Relaxed structures from a DFT study of interstitial H in amorphous In-Ga oxide (In:Ga = 2:1)

They can include metastable forms and reference structures, such as a clean host or a free molecule. Learned potentials proposed many of the starting structures, and made any amorphous part.

A periodic cell (Ga24HIn48O108, charge +1), relaxed in r2SCAN:
181
Lattice="13.2524 0 0 0 13.2524 0 0 0 13.2524" pbc="T T T"
O 9.833 6.763 0.071
O 13.168 1.036 0.154
O 6.674 10.933 0.159
O 11.99 4.727 0.541
O 10.479 2.324 0.559
Ga 12.252 2.812 0.642
Ga 0.49 5.507 0.57
O 11.677 11.61 0.627
Ga 10.145 4.997 0.735
O 4.845 9.113 0.746
In 4.013 0.276 0.788
Ga 3.799 7.562 0.792
O 1.699 4.052 0.853
O 9.507 9.594 0.877
O 3.043 11.698 0.886
O 0.869 10.033 0.953
O 7.385 6.853 1.227
O 8.407 12.827 1.258
Ga 12.391 13.107 1.334
O 4.493 5.964 1.368
O 2.67 1.707 1.502
In 3.651 3.948 1.58
O 7.517 2.539 1.918
In 9.198 7.804 1.882
In 9.899 11.378 1.864
Ga 1.632 11.323 2.036
In 9.317 1.311 2.101
In 0.715 8.229 2.097
O 0.864 6.182 2.228
In 6.594 11.472 2.184
O 2.872 8.31 2.26
O 12.84 2.514 2.383
Ga 5.982 6.537 2.358
O 5.324 13.21 2.368
O 9.66 5.332 2.456
O 11.028 0.057 2.576
O 11.369 7.794 2.634
O 0.497 12.744 2.596
In 1.347 1.537 3.157
O 4.625 3.106 3.182
O 8.225 10.72 3.198
Ga 4.137 9.19 3.343
In 6.188 1.647 3.428
O 5.631 7.979 3.438
O 2.578 10.91 3.515
In 8.249 4.319 3.623
O 6.353 5.249 3.631
O 5.209 10.682 3.553
O 10.006 2.705 3.742
O 10.925 10.803 3.725
O 0.219 9.446 3.762
Ga 11.841 2.929 3.913
O 8.867 7.665 3.904
Ga 11.668 9.134 3.877
In 1.089 5.108 3.996
O 8.652 0.35 4.066
In 10.794 6.239 4.093
In 4.06 12.363 4.18
O 12.241 4.685 4.274
O 3.316 5.55 4.298
Ga 4.829 4.486 4.438
In 12.081 12.556 4.36
O 2.675 0.648 4.472
O 1.573 3.169 4.525
O 12.522 1.389 4.817
O 7.421 2.787 4.784
In 7.187 8.27 4.848
O 5.665 0.252 4.877
In 9.014 11.611 4.882
O 0.845 6.918 5.015
Ga 8.961 1.831 5.107
O 3.473 8.888 5.135
O 9.391 5.179 5.245
In 1.572 10.265 5.247
O 11.316 8.007 5.38
In 2.797 6.989 5.741
In 2.998 2.237 5.81
O 0.159 11.754 5.774
O 4.673 3.478 5.933
O 10.702 12.25 6.036
O 3.196 11.527 6.129
O 6.369 9.481 6.246
O 8.937 9.867 6.203
O 6.97 6.596 6.269
Ga 8.657 5.952 6.702
In 13.082 7.614 6.727
In 4.45 9.944 6.743
O 8.086 12.357 6.693
In 6.163 0.19 6.808
O 9.753 1.752 6.752
Ga 10.231 8.735 6.765
In 12.837 1.491 6.861
O 1.397 8.982 6.959
O 4.185 1.088 7.268
Ga 7.474 10.62 7.295
O 1.579 1.479 7.416
O 12.148 3.377 7.356
O 1.423 5.861 7.436
O 4.034 6.637 7.367
Ga 9.838 13.227 7.403
O 11.82 9.221 7.647
In 12.43 11.516 7.606
O 5.687 11.588 7.622
Ga 5.829 6.496 7.721
O 9.275 7.456 7.666
In 2.753 12.846 7.685
O 11.95 6.218 7.813
O 6.88 1.753 7.888
Ga 13.165 4.852 7.867
In 5.148 2.989 7.956
O 11.745 0.258 8.076
O 9.17 4.879 8.128
In 10.276 3.1 8.344
O 3.196 3.84 8.305
O 6.186 4.776 8.311
Ga 2.917 5.737 8.637
O 1.177 11.595 8.6
O 3.914 9.723 8.738
In 1.819 9.528 8.979
O 6.139 7.601 9.144
O 7.471 10.167 9.069
O 9.161 13.218 9.103
O 11.202 11.049 9.248
In 1.878 2.683 9.352
In 10.483 6.193 9.367
O 0.51 4.249 9.488
Ga 11.609 9.32 9.635
In 5.459 11.005 9.637
In 7.617 4.572 9.726
O 2.401 7.567 9.655
In 8.064 8.288 9.726
O 3.584 12.598 9.665
In 7.533 1.103 9.752
O 8.738 2.821 9.794
O 5.316 2.396 10.109
O 10.246 8.186 10.05
O 10.952 4.106 10.234
O 3.985 5.712 10.197
O 0.082 8.955 10.159
O 0.889 1.153 10.287
O 8.519 6.285 10.497
In 4.477 7.747 10.52
In 10.587 12.541 10.481
O 6.375 12.726 10.544
In 1.646 12.47 10.624
O 12.19 6.346 10.837
In 4.62 0.664 10.983
O 10.999 1.248 10.998
Ga 12.668 4.511 10.954
O 2.609 3.33 11.259
In 4.576 4.074 11.256
In 1.106 7.415 11.299
O 4.916 9.86 11.335
O 12.776 12.405 11.323
Ga 12.726 1.093 11.494
O 1.732 10.587 11.507
O 6.632 4.429 11.63
In 9.767 2.745 11.732
H 1.781 4.693 11.708
O 7.987 8.945 11.803
O 9.241 11.726 11.844
O 1.069 5.368 11.93
O 11.266 9.598 11.894
O 8.042 1.466 11.955
O 12.967 3.005 12.067
O 5.862 7.408 12.12
O 2.866 0.482 12.154
In 11.38 7.56 12.3
Ga 9.413 9.985 12.337
In 7.609 6.229 12.454
O 2.885 7.936 12.458
In 12.989 10.661 12.51
In 7.471 12.7 12.55
Ga 6.233 9.232 12.651
In 3.281 10.096 12.811
O 5.686 0.708 12.875
In 1.838 2.264 12.855
O 8.85 4.293 12.9
In 6.791 2.727 13.153
O 4.755 3.283 13.229
O 0.033 7.418 13.248

A periodic cell (Ga24HIn48O108, charge +1), relaxed in HSE06:
181
Lattice="13.2524 0 0 0 13.2524 0 0 0 13.2524" pbc="T T T"
O 0.075 7.417 0.013
O 9.852 6.776 0.102
O 13.168 1.045 0.158
O 6.675 10.95 0.152
O 10.474 2.323 0.557
Ga 12.242 2.816 0.645
O 11.996 4.732 0.568
Ga 0.501 5.504 0.589
O 11.661 11.646 0.627
Ga 10.146 5.004 0.746
O 4.863 9.127 0.713
In 4.011 0.262 0.77
Ga 3.833 7.579 0.79
O 1.719 4.058 0.855
O 9.498 9.603 0.877
O 3.047 11.685 0.872
O 0.819 10.051 0.998
O 7.394 6.82 1.224
O 8.438 12.835 1.226
O 4.499 5.974 1.372
Ga 12.389 13.127 1.35
O 2.681 1.701 1.479
In 3.669 3.955 1.553
O 7.493 2.493 1.877
In 9.179 7.82 1.886
In 9.901 11.387 1.861
Ga 1.639 11.336 2.03
In 9.311 1.312 2.097
In 0.769 8.234 2.1
O 0.866 6.189 2.249
O 2.901 8.328 2.249
In 6.588 11.48 2.171
O 5.321 13.211 2.349
O 12.842 2.502 2.381
Ga 5.993 6.525 2.361
O 9.651 5.303 2.469
O 11.031 0.068 2.591
O 11.314 7.788 2.648
O 0.509 12.761 2.584
In 1.365 1.551 3.129
O 4.627 3.131 3.163
O 8.23 10.776 3.179
In 6.177 1.658 3.403
O 5.63 7.977 3.424
Ga 4.143 9.188 3.361
O 5.192 10.695 3.529
O 2.561 10.917 3.521
O 10.007 2.705 3.739
In 8.245 4.351 3.664
O 6.341 5.253 3.652
O 10.945 10.801 3.708
O 0.23 9.369 3.789
Ga 11.841 2.922 3.905
O 8.808 7.657 3.89
Ga 11.67 9.127 3.871
In 1.087 5.104 4.01
O 8.647 0.36 4.055
In 10.794 6.233 4.079
In 4.053 12.369 4.166
O 12.236 4.681 4.252
O 3.304 5.562 4.34
O 2.681 0.657 4.437
Ga 4.803 4.485 4.446
In 12.065 12.569 4.369
O 1.584 3.164 4.507
O 12.508 1.397 4.836
O 7.425 2.788 4.75
O 5.646 0.276 4.855
In 7.149 8.224 4.863
In 9.006 11.627 4.872
Ga 8.963 1.834 5.091
O 0.84 6.859 5.088
O 3.475 8.882 5.144
In 1.563 10.265 5.244
O 9.394 5.209 5.255
O 11.301 8.004 5.377
In 2.988 2.21 5.801
In 2.785 6.995 5.779
O 0.126 11.716 5.762
O 4.645 3.463 5.934
O 10.68 12.28 6.003
O 3.185 11.541 6.116
O 6.371 9.504 6.208
O 8.95 9.901 6.207
O 6.967 6.586 6.298
Ga 8.67 5.976 6.718
In 13.052 7.623 6.734
In 4.462 9.979 6.712
O 8.075 12.371 6.673
In 6.153 0.19 6.777
O 9.726 1.775 6.755
Ga 10.225 8.751 6.758
In 12.842 1.523 6.864
O 1.385 8.968 6.943
O 4.173 1.072 7.248
Ga 7.478 10.629 7.272
O 1.575 1.473 7.417
O 12.146 3.396 7.37
O 4.039 6.605 7.376
Ga 9.846 13.246 7.38
O 1.43 5.86 7.511
O 11.813 9.237 7.635
In 12.452 11.526 7.615
O 5.692 11.601 7.602
Ga 5.828 6.468 7.746
O 9.268 7.48 7.657
In 2.76 12.837 7.695
O 6.845 1.723 7.899
Ga 13.161 4.87 7.91
O 11.955 6.239 7.859
O 11.757 0.256 8.032
In 5.135 2.969 7.956
O 9.174 4.906 8.146
In 10.268 3.133 8.332
O 3.198 3.811 8.341
O 6.181 4.749 8.335
Ga 2.942 5.703 8.648
O 1.19 11.581 8.6
O 3.905 9.775 8.683
In 1.836 9.505 8.946
O 7.445 10.148 9.036
O 9.183 13.2 9.085
O 6.14 7.584 9.156
O 11.28 11.053 9.279
In 1.865 2.68 9.379
In 10.477 6.208 9.408
O 0.482 4.22 9.513
Ga 11.634 9.304 9.625
In 5.467 10.996 9.608
In 7.556 1.076 9.728
In 7.624 4.563 9.735
O 2.464 7.606 9.702
In 8.061 8.295 9.728
O 3.566 12.601 9.67
O 8.735 2.811 9.774
O 10.233 8.215 10.022
O 5.275 2.379 10.104
O 0.107 8.899 10.115
O 10.939 4.101 10.231
O 3.985 5.695 10.216
O 0.893 1.147 10.309
O 8.505 6.289 10.502
In 4.503 7.716 10.544
In 10.595 12.536 10.474
O 6.379 12.718 10.523
In 1.638 12.459 10.628
O 12.143 6.335 10.885
In 4.627 0.641 10.973
O 10.996 1.234 11.011
Ga 12.645 4.51 10.972
In 4.574 4.044 11.242
O 2.594 3.342 11.275
In 1.141 7.43 11.314
O 4.923 9.854 11.307
O 12.784 12.41 11.339
Ga 12.723 1.091 11.508
O 6.636 4.403 11.628
O 1.707 10.601 11.555
In 9.761 2.735 11.723
H 1.764 4.707 11.713
O 7.99 8.975 11.784
O 9.252 11.71 11.818
O 8.035 1.457 11.927
O 1.062 5.384 11.935
O 11.295 9.567 11.922
O 2.878 0.488 12.149
O 12.952 3.011 12.08
O 5.889 7.409 12.124
Ga 9.435 9.976 12.334
In 11.424 7.552 12.374
In 7.604 6.194 12.457
O 2.898 7.949 12.478
In 12.976 10.687 12.545
In 7.491 12.691 12.536
Ga 6.248 9.248 12.628
In 3.304 10.101 12.784
O 5.685 0.685 12.858
In 1.84 2.262 12.853
O 8.888 4.308 12.871
In 6.77 2.677 13.135
O 4.763 3.284 13.214

A periodic cell (Ga24HIn48O108, charge -1), relaxed in r2SCAN:
181
Lattice="13.2524 0 0 0 13.2524 0 0 0 13.2524" pbc="T T T"
O 6.608 10.937 0.144
O 13.146 0.849 0.203
Ga 10.29 4.926 0.472
O 10.494 2.186 0.601
Ga 12.275 2.658 0.705
Ga 0.56 5.205 0.723
O 11.765 11.303 0.706
In 4.082 0.198 0.803
O 4.841 9.044 0.763
Ga 3.737 7.532 0.876
O 9.375 9.572 0.871
O 1.094 10.106 0.871
O 1.882 3.945 0.951
O 12.099 4.543 1.026
O 3.263 11.591 1.01
O 7.379 6.959 1.164
O 8.402 12.688 1.329
Ga 12.46 12.852 1.315
O 4.545 5.984 1.404
O 2.748 1.61 1.504
In 3.817 3.966 1.641
In 9.3 7.671 1.779
In 0.625 8.299 1.893
In 9.948 11.261 1.881
O 7.582 2.452 1.957
In 9.369 1.2 2.099
O 0.942 6.266 2.14
Ga 1.761 11.309 2.07
In 6.621 11.453 2.167
O 9.729 5.388 2.277
O 2.844 8.31 2.332
O 12.921 2.349 2.422
Ga 6.048 6.595 2.36
O 5.385 13.187 2.41
O 11.07 13.16 2.533
O 11.482 7.797 2.55
O 0.561 12.66 2.629
In 1.441 1.488 3.148
O 4.707 3.037 3.236
Ga 4.139 9.227 3.329
In 8.336 4.251 3.383
O 5.661 8.027 3.429
O 8.114 10.607 3.379
In 6.266 1.592 3.459
O 6.437 5.188 3.486
O 5.285 10.663 3.595
O 2.668 10.89 3.573
O 10.09 2.666 3.695
O 0.272 9.444 3.687
O 8.919 7.73 3.821
Ga 11.729 9.1 3.848
O 10.911 10.747 3.759
Ga 11.931 2.902 3.896
In 1.148 5.126 3.941
In 10.835 6.197 3.996
O 8.689 0.338 4.061
O 12.314 4.674 4.207
O 3.452 5.497 4.203
In 4.133 12.357 4.243
In 12.132 12.536 4.346
Ga 4.996 4.457 4.442
O 2.743 0.651 4.512
O 1.631 3.18 4.481
In 7.322 8.811 4.508
O 7.487 2.823 4.737
O 12.547 1.357 4.841
O 5.77 0.204 4.923
In 9.075 11.651 4.919
Ga 9.007 1.857 5.061
O 9.37 5.157 5.074
O 1.017 6.837 5.101
O 3.533 8.909 5.157
O 11.406 7.945 5.304
In 1.6 10.222 5.256
In 3.008 6.965 5.602
O 0.187 11.714 5.748
In 3.01 2.28 5.832
O 4.695 3.527 5.969
O 10.753 12.291 6.028
O 3.233 11.53 6.148
O 6.753 6.473 6.17
O 6.429 9.499 6.223
O 8.98 9.875 6.168
Ga 8.471 5.947 6.441
Ga 10.256 8.664 6.641
O 9.773 1.717 6.702
O 8.149 12.348 6.745
In 13.178 7.552 6.767
In 4.51 9.959 6.77
In 6.227 0.204 6.868
In 12.832 1.478 6.882
O 1.365 9.034 6.998
O 4.22 1.095 7.259
O 12.143 3.367 7.276
Ga 7.508 10.609 7.32
O 1.584 1.466 7.415
O 3.944 6.593 7.391
O 9.24 7.369 7.431
Ga 9.876 13.218 7.459
O 11.869 6.162 7.579
O 11.793 9.199 7.582
In 12.441 11.496 7.573
O 5.728 11.607 7.649
O 1.269 5.844 7.717
Ga 5.772 6.463 7.695
In 2.761 12.852 7.693
O 6.961 1.82 7.858
O 8.866 4.835 7.893
In 5.143 2.962 7.978
O 11.762 0.236 8.089
In 10.159 3.2 8.118
Ga 13.021 4.818 8.06
O 3.116 3.768 8.299
O 5.949 4.803 8.506
Ga 2.87 5.648 8.637
O 1.157 11.631 8.588
O 3.892 9.807 8.728
In 1.788 9.592 9.047
O 9.161 0.052 9.148
In 10.367 6.243 9.061
O 6.028 7.619 9.098
O 7.45 10.162 9.089
O 11.038 11.107 9.095
In 1.774 2.635 9.382
H 10.926 4.417 9.372
Ga 11.485 9.399 9.542
O 0.232 4.034 9.669
In 7.605 4.557 9.656
In 5.411 11.062 9.679
O 3.562 12.665 9.666
In 7.524 1.198 9.794
O 8.882 2.9 9.832
O 2.361 7.703 9.77
O 10.141 8.182 9.845
In 7.929 8.27 9.772
O 5.526 2.375 10.09
O 13.198 9.093 10.148
O 0.832 1.056 10.294
O 3.747 5.686 10.286
O 8.507 6.279 10.425
O 12.179 6.39 10.534
In 4.4 7.726 10.539
In 10.596 12.534 10.499
O 6.312 12.787 10.561
In 1.632 12.418 10.664
In 4.509 0.799 11.002
O 11.055 1.239 11.047
O 2.984 2.746 11.119
In 4.61 4.08 11.195
Ga 12.665 4.613 11.257
In 1.016 7.435 11.341
O 4.879 9.831 11.344
O 1.798 10.489 11.394
O 12.739 12.264 11.362
O 6.633 4.456 11.538
Ga 12.757 0.995 11.582
O 11.011 9.691 11.67
In 9.763 2.679 11.835
O 7.918 8.981 11.793
O 10.93 4.4 11.911
In 11.201 7.59 11.913
O 9.187 11.821 11.882
O 8.032 1.474 11.976
O 5.871 7.368 12.037
O 2.831 0.284 12.241
O 13.201 2.905 12.246
O 0.766 5.541 12.201
Ga 9.298 10.059 12.339
In 12.958 10.353 12.409
In 7.608 6.16 12.453
In 7.39 12.723 12.545
O 2.808 7.892 12.567
Ga 6.182 9.185 12.656
In 3.228 10.048 12.845
O 5.675 0.788 12.883
In 1.934 2.217 12.861
O 13.007 8.164 12.96
In 6.861 2.824 13.185
O 4.835 3.386 13.218
O 8.599 4.228 13.159
O 9.855 6.728 13.17

A periodic cell (Ga24HIn48O108, charge -1), relaxed in HSE06:
181
Lattice="13.2524 0 0 0 13.2524 0 0 0 13.2524" pbc="T T T"
O 6.611 10.954 0.148
O 13.118 0.848 0.212
Ga 10.28 4.91 0.471
O 10.482 2.185 0.611
Ga 12.266 2.655 0.703
Ga 0.561 5.203 0.731
O 4.846 9.066 0.741
O 11.744 11.329 0.714
In 4.074 0.196 0.785
O 1.914 3.97 0.923
Ga 3.769 7.55 0.894
O 9.381 9.573 0.874
O 1.059 10.107 0.925
O 12.101 4.537 1.022
O 3.235 11.6 0.983
O 7.393 6.924 1.157
O 8.417 12.687 1.324
Ga 12.448 12.864 1.34
O 4.564 6 1.422
O 2.738 1.607 1.472
In 3.843 3.992 1.596
In 9.301 7.664 1.767
O 7.573 2.434 1.944
In 0.68 8.297 1.925
In 9.946 11.26 1.887
In 9.362 1.199 2.106
Ga 1.761 11.326 2.074
O 0.929 6.261 2.159
In 6.621 11.484 2.16
O 9.718 5.363 2.278
O 2.872 8.313 2.349
O 12.925 2.349 2.422
Ga 6.075 6.595 2.375
O 5.375 13.202 2.392
O 11.45 7.778 2.566
O 0.561 12.672 2.632
O 11.066 13.162 2.557
In 1.456 1.51 3.12
O 4.702 3.067 3.199
Ga 4.151 9.233 3.347
In 6.242 1.614 3.438
In 8.33 4.26 3.402
O 5.683 8.052 3.406
O 8.102 10.641 3.381
O 6.431 5.189 3.508
O 5.268 10.691 3.567
O 2.655 10.9 3.58
O 10.09 2.666 3.699
O 0.274 9.387 3.72
O 8.884 7.74 3.789
Ga 11.723 9.086 3.846
O 10.917 10.74 3.75
Ga 11.93 2.898 3.89
In 1.148 5.124 3.964
In 10.837 6.186 3.978
O 8.704 0.334 4.064
O 12.314 4.67 4.198
O 3.443 5.515 4.238
In 4.123 12.37 4.231
Ga 4.968 4.458 4.439
In 12.119 12.549 4.361
O 2.75 0.667 4.475
O 1.639 3.179 4.474
In 7.33 8.851 4.476
O 7.49 2.811 4.712
O 5.755 0.226 4.899
O 12.527 1.366 4.858
In 9.079 11.657 4.92
Ga 9.01 1.853 5.053
O 9.365 5.183 5.066
O 1.026 6.794 5.159
O 3.542 8.912 5.166
O 11.394 7.936 5.302
In 1.593 10.23 5.257
In 3.007 6.981 5.627
O 0.161 11.69 5.742
In 2.997 2.256 5.83
O 4.679 3.496 5.952
O 10.741 12.302 6.02
O 3.225 11.549 6.138
O 6.758 6.465 6.202
O 6.429 9.543 6.175
O 8.986 9.882 6.165
Ga 8.478 5.96 6.446
Ga 10.258 8.668 6.638
O 9.752 1.736 6.708
In 4.521 9.996 6.744
O 8.145 12.35 6.734
In 6.221 0.195 6.834
In 13.162 7.559 6.77
In 12.836 1.505 6.884
O 1.364 9.021 6.983
O 4.211 1.077 7.24
O 12.147 3.378 7.302
Ga 7.51 10.613 7.301
O 1.579 1.452 7.416
O 3.948 6.554 7.393
O 9.257 7.368 7.426
Ga 9.881 13.236 7.449
O 11.883 6.179 7.611
O 11.791 9.211 7.568
In 12.453 11.51 7.581
O 5.733 11.619 7.641
Ga 5.773 6.432 7.712
In 2.767 12.844 7.706
O 1.274 5.842 7.789
O 6.937 1.783 7.858
O 8.87 4.845 7.897
In 5.142 2.934 7.962
O 11.77 0.242 8.056
In 10.157 3.221 8.113
Ga 13.017 4.83 8.103
O 3.117 3.717 8.304
O 5.955 4.764 8.506
Ga 2.897 5.58 8.622
O 1.166 11.616 8.591
O 3.888 9.846 8.681
In 1.798 9.575 9.019
O 9.173 0.041 9.141
In 10.368 6.262 9.076
O 6.038 7.589 9.111
O 7.42 10.136 9.058
O 11.095 11.109 9.119
In 1.759 2.624 9.403
H 10.918 4.416 9.376
Ga 11.507 9.386 9.535
O 0.22 4.014 9.694
In 7.618 4.559 9.652
In 5.415 11.052 9.659
O 3.55 12.663 9.672
In 7.529 1.182 9.777
O 8.875 2.89 9.819
O 10.131 8.207 9.832
In 7.93 8.275 9.783
O 2.417 7.771 9.851
O 5.505 2.347 10.079
O 13.22 9.035 10.098
O 0.832 1.043 10.311
O 3.754 5.667 10.272
O 8.499 6.285 10.426
O 12.109 6.365 10.545
In 4.43 7.696 10.544
In 10.594 12.524 10.502
O 6.318 12.774 10.547
In 1.628 12.406 10.671
In 4.522 0.773 10.997
O 11.054 1.216 11.064
O 2.969 2.773 11.121
In 4.622 4.054 11.166
Ga 12.651 4.614 11.272
O 4.875 9.834 11.326
In 1.047 7.474 11.373
O 1.761 10.503 11.449
O 12.741 12.257 11.379
O 6.631 4.456 11.51
Ga 12.755 0.976 11.597
O 11.027 9.676 11.682
In 9.761 2.654 11.828
O 7.914 9.013 11.782
O 10.93 4.352 11.932
In 11.227 7.592 11.937
O 9.186 11.812 11.872
O 8.024 1.468 11.962
O 5.884 7.38 12.04
O 2.841 0.304 12.224
O 0.721 5.584 12.211
O 13.214 2.901 12.263
Ga 9.312 10.056 12.342
In 7.598 6.14 12.447
In 12.949 10.37 12.458
In 7.395 12.718 12.534
O 2.794 7.902 12.629
Ga 6.183 9.209 12.64
In 1.938 2.23 12.848
In 3.232 10.044 12.835
O 5.671 0.765 12.871
O 13.018 8.189 12.957
O 8.586 4.222 13.143
In 6.874 2.815 13.177
O 4.87 3.398 13.199
O 9.876 6.719 13.174

A periodic cell (Ga24In48O108), relaxed in r2SCAN:
180
Lattice="13.2524 0 0 0 13.2524 0 0 0 13.2524" pbc="T T T"
O 13.149 0.842 0.229
O 6.569 10.947 0.175
Ga 10.275 4.917 0.493
O 10.502 2.137 0.631
Ga 12.276 2.643 0.728
Ga 0.535 5.211 0.713
O 11.745 11.325 0.74
In 4.063 0.199 0.829
O 4.834 9.046 0.804
O 1.903 3.993 0.859
Ga 3.744 7.529 0.936
O 9.402 9.562 0.884
O 1.07 10.076 0.931
O 12.084 4.528 1.033
O 3.228 11.593 1.029
O 7.388 6.968 1.198
O 8.393 12.669 1.328
O 4.561 5.977 1.428
Ga 12.448 12.867 1.359
O 2.739 1.639 1.524
In 3.798 3.97 1.658
In 9.319 7.666 1.798
In 9.935 11.251 1.912
O 7.561 2.428 1.976
In 0.627 8.277 1.965
In 9.345 1.173 2.104
Ga 1.745 11.298 2.108
O 0.933 6.24 2.153
In 6.605 11.455 2.196
O 9.726 5.383 2.304
O 12.927 2.349 2.447
Ga 6.059 6.59 2.394
O 2.842 8.29 2.388
O 5.356 13.178 2.441
O 11.499 7.785 2.574
O 11.063 13.16 2.58
O 0.555 12.661 2.665
In 1.444 1.481 3.176
O 4.683 3.045 3.259
In 8.328 4.235 3.395
Ga 4.141 9.226 3.369
O 8.11 10.587 3.38
In 6.226 1.594 3.475
O 6.438 5.178 3.513
O 5.662 8.02 3.463
O 5.288 10.66 3.642
O 2.669 10.883 3.6
O 10.065 2.646 3.683
O 0.268 9.432 3.738
O 8.929 7.71 3.847
O 10.906 10.736 3.779
Ga 11.904 2.89 3.901
Ga 11.723 9.092 3.872
O 8.656 0.291 4.045
In 1.13 5.112 3.969
In 10.82 6.185 4.028
O 12.294 4.655 4.247
O 3.442 5.491 4.226
In 4.125 12.353 4.281
In 12.124 12.537 4.382
O 2.739 0.65 4.546
O 1.618 3.172 4.511
Ga 4.989 4.459 4.471
In 7.33 8.808 4.528
O 7.47 2.806 4.749
O 12.503 1.378 4.896
In 9.063 11.631 4.929
O 5.752 0.218 4.958
Ga 8.975 1.813 5.02
O 9.372 5.102 5.112
O 1.002 6.807 5.145
O 3.522 8.904 5.188
O 11.398 7.93 5.324
In 1.594 10.221 5.285
In 2.999 6.96 5.621
O 0.197 11.729 5.769
In 3.003 2.281 5.861
O 4.691 3.521 5.997
O 10.748 12.226 6.054
O 6.76 6.387 6.206
O 8.942 9.866 6.162
O 3.215 11.529 6.179
O 6.411 9.454 6.258
Ga 8.491 5.921 6.461
O 9.758 1.619 6.638
Ga 10.241 8.685 6.63
In 13.148 7.536 6.795
In 4.498 9.955 6.79
O 8.137 12.329 6.769
In 6.224 0.217 6.898
In 12.788 1.514 6.933
O 1.347 9.011 7.009
O 4.206 1.102 7.31
Ga 7.471 10.596 7.337
O 1.551 1.485 7.438
O 3.934 6.567 7.413
O 9.206 7.387 7.394
O 11.988 3.345 7.515
Ga 9.858 13.147 7.467
O 11.809 6.128 7.583
O 11.768 9.196 7.59
In 12.446 11.496 7.583
Ga 5.765 6.445 7.717
O 5.709 11.612 7.653
In 2.741 12.852 7.721
O 1.221 5.847 7.794
O 6.985 1.842 7.878
In 5.135 2.972 8.008
O 9.029 4.867 8.003
O 11.738 0.226 8.099
In 9.997 3.035 8.08
Ga 12.973 4.838 8.15
O 3.104 3.78 8.335
O 6.011 4.785 8.518
O 1.147 11.609 8.618
Ga 2.85 5.659 8.678
O 3.876 9.803 8.746
In 10.291 6.372 9.022
In 1.774 9.559 9.04
O 6.015 7.613 9.11
O 7.407 10.184 9.115
O 11.039 11.123 9.105
O 9.169 0.114 9.159
In 1.765 2.624 9.403
Ga 11.475 9.418 9.559
O 0.194 3.998 9.716
In 7.619 4.576 9.727
In 5.377 11.07 9.694
O 3.547 12.648 9.696
In 7.498 1.2 9.824
O 2.386 7.69 9.799
In 7.869 8.31 9.842
O 10.065 8.276 9.837
O 8.933 2.933 9.867
O 5.533 2.37 10.113
O 13.182 8.959 10.092
O 0.838 1.036 10.325
O 3.765 5.678 10.313
O 11.908 6.226 10.429
O 8.497 6.312 10.455
In 10.59 12.54 10.51
In 4.417 7.722 10.563
O 6.296 12.787 10.576
In 1.621 12.38 10.695
In 4.491 0.797 11.026
O 11.065 1.229 11.067
O 2.993 2.722 11.127
In 4.606 4.071 11.229
Ga 12.606 4.568 11.283
In 1.089 7.514 11.413
O 4.864 9.83 11.372
O 1.749 10.434 11.435
O 12.737 12.245 11.391
Ga 12.762 0.972 11.609
O 6.63 4.456 11.579
O 11.032 9.679 11.677
O 7.91 9.009 11.842
In 9.754 2.617 11.9
O 10.886 4.333 11.927
In 11.212 7.559 11.884
O 9.182 11.816 11.885
O 8.006 1.467 11.976
O 5.891 7.381 12.054
O 0.611 5.629 12.184
O 2.819 0.268 12.268
O 13.197 2.902 12.272
Ga 9.322 10.058 12.356
In 7.609 6.159 12.5
In 12.933 10.36 12.489
O 2.827 7.885 12.622
In 7.373 12.702 12.556
Ga 6.174 9.194 12.696
O 5.663 0.779 12.908
In 1.931 2.207 12.868
In 3.228 10.049 12.873
O 12.986 8.17 12.95
In 6.842 2.812 13.219
O 4.823 3.375 13.242
O 8.582 4.213 13.211
O 9.871 6.717 13.179
